Relaxed structures: WSe2 on Mo0.75W0.25Te2

In the stack, the two sheets are strained by up to about 3% to share a cell.

The stack (Mo9Se26Te24W16), relaxed in r2SCAN+rVV10:
75
Lattice="12.0951 0 0 -6.0475 10.4746 0 0 0 24.6569" pbc="T T F"
Te 2.015 0.002 6.983
Te -1.005 1.746 6.983
Te 5.04 1.746 6.982
Te 2.015 3.489 6.983
Te 8.062 3.494 6.983
Te -1.008 5.237 6.981
Te 5.042 5.237 6.983
Te 2.015 6.985 6.983
Te 8.062 6.981 6.983
Te -1.006 8.729 6.983
Te 5.04 8.729 6.981
Te 2.015 10.473 6.983
Mo 6.045 0.003 8.797
Mo 3.028 1.745 8.796
W 9.07 1.747 8.796
Mo 0 3.495 8.796
Mo 6.046 3.489 8.798
Mo -3.02 5.238 8.797
W 3.024 5.238 8.798
Mo -0.001 6.981 8.797
Mo 6.045 6.985 8.798
W -3.023 8.727 8.796
Mo 3.025 8.729 8.796
Mo 6.045 10.471 8.796
Te 8.06 0.001 10.612
Te -1.005 1.748 10.605
Te 5.041 1.744 10.616
Te 2.018 3.487 10.61
Te 8.063 3.497 10.613
Te -1.004 5.24 10.614
Te 5.042 5.237 10.615
Te 2.014 6.986 10.614
Te 8.061 6.981 10.614
Te -1.006 8.728 10.615
Te 5.035 8.729 10.611
Te -4.033 10.472 10.608
Se 2.172 0.712 14.345
Se 11.009 1.511 14.348
Se 7.752 2.315 14.34
Se 4.496 3.127 14.338
Se 1.237 3.932 14.343
Se -2.019 4.734 14.341
Se 6.823 5.542 14.338
Se 3.568 6.347 14.338
Se 0.309 7.152 14.337
Se -2.945 7.961 14.338
Se 5.897 8.764 14.343
Se 2.639 9.567 14.341
Se -0.619 10.377 14.337
W 0.31 0.17 15.992
W 9.148 0.974 15.991
W 5.891 1.781 15.989
W 2.636 2.59 15.991
W -0.621 3.393 15.992
W 8.218 4.198 15.99
W 4.962 5.005 15.99
W 1.705 5.811 15.989
W -1.551 6.616 15.989
W 7.289 7.422 15.99
W 4.033 8.227 15.99
W 0.775 9.033 15.989
W -2.479 9.839 15.99
Se 2.171 0.707 17.64
Se 11.01 1.513 17.64
Se 7.753 2.318 17.639
Se 4.496 3.124 17.639
Se 1.24 3.93 17.64
Se -2.015 4.736 17.639
Se 6.822 5.542 17.638
Se 3.566 6.347 17.639
Se 0.31 7.153 17.639
Se -2.946 7.959 17.639
Se 5.893 8.765 17.64
Se 2.636 9.57 17.639
Se -0.62 10.376 17.639
